Relaxed structures: Im-3m Ta(110) on Pmn21 AgCu2PS4(110)

16 cells of Ta(110) on 2 of AgCu2PS4(110), with [1-11] along [1-11]; the film is strained by +1.8% and −3.4% in the plane and +0.9% along its normal. The learned potential PET-MAD placed the film on the substrate, for up to three pairs of terminations. DFT then relaxed up to 6 Å on each side of the interface, with the rest of the substrate held and the rest of the film rigid, and the same atoms of each slab alone.

The strained slab of Im-3m Ta(110) alone (Ta80), relaxed in r2SCAN+rVV10:
80
Lattice="6.148 9.8216 0 -6.148 9.8216 0 0 0 22.4" pbc="T T F"
Ta -0.009 3.918 6.598
Ta -2.699 4.53 6.598
Ta 1.528 6.373 6.598
Ta -1.162 6.987 6.598
Ta -3.852 7.6 6.598
Ta 3.065 8.828 6.599
Ta 0.376 9.442 6.598
Ta -2.315 10.056 6.598
Ta -5.004 10.669 6.598
Ta 4.602 11.284 6.598
Ta 1.912 11.897 6.598
Ta -0.778 12.512 6.598
Ta -3.467 13.124 6.598
Ta 0.76 14.967 6.598
Ta -1.93 15.58 6.598
Ta -0.393 18.036 6.598
Ta 0.567 2.382 8.851
Ta 2.104 4.838 8.851
Ta -0.586 5.452 8.851
Ta -3.276 6.066 8.852
Ta 3.641 7.293 8.851
Ta 0.951 7.907 8.851
Ta -1.738 8.521 8.852
Ta -4.428 9.135 8.852
Ta 5.178 9.749 8.851
Ta 2.488 10.362 8.851
Ta -0.202 10.977 8.851
Ta -2.891 11.59 8.852
Ta 4.025 12.818 8.852
Ta 1.335 13.432 8.851
Ta -1.355 14.046 8.852
Ta 0.183 16.501 8.852
Ta -0.013 3.916 11.202
Ta -2.702 4.53 11.202
Ta 1.524 6.372 11.202
Ta -1.165 6.985 11.202
Ta -3.855 7.599 11.202
Ta 3.061 8.827 11.202
Ta 0.372 9.441 11.202
Ta -2.318 10.055 11.202
Ta -5.008 10.668 11.202
Ta 4.598 11.282 11.202
Ta 1.909 11.896 11.202
Ta -0.781 12.51 11.202
Ta -3.471 13.124 11.202
Ta 0.756 14.965 11.202
Ta -1.934 15.579 11.202
Ta -0.397 18.035 11.202
Ta 0.563 2.381 13.58
Ta 2.1 4.836 13.58
Ta -0.59 5.45 13.58
Ta -3.279 6.064 13.58
Ta 3.637 7.292 13.58
Ta 0.947 7.906 13.58
Ta -1.742 8.52 13.58
Ta -4.432 9.133 13.58
Ta 5.174 9.747 13.58
Ta 2.484 10.361 13.58
Ta -0.205 10.975 13.58
Ta -2.895 11.589 13.58
Ta 4.021 12.816 13.58
Ta 1.332 13.43 13.58
Ta -1.358 14.044 13.58
Ta 0.179 16.5 13.58
Ta -0.014 3.915 15.808
Ta -2.704 4.529 15.808
Ta 1.523 6.371 15.808
Ta -1.167 6.984 15.808
Ta -3.857 7.598 15.808
Ta 3.06 8.826 15.808
Ta 0.37 9.44 15.808
Ta -2.32 10.054 15.808
Ta -5.01 10.668 15.808
Ta 4.597 11.281 15.808
Ta 1.907 11.895 15.808
Ta -0.783 12.509 15.808
Ta -3.473 13.123 15.808
Ta 0.754 14.964 15.808
Ta -1.936 15.578 15.808
Ta -0.399 18.034 15.808
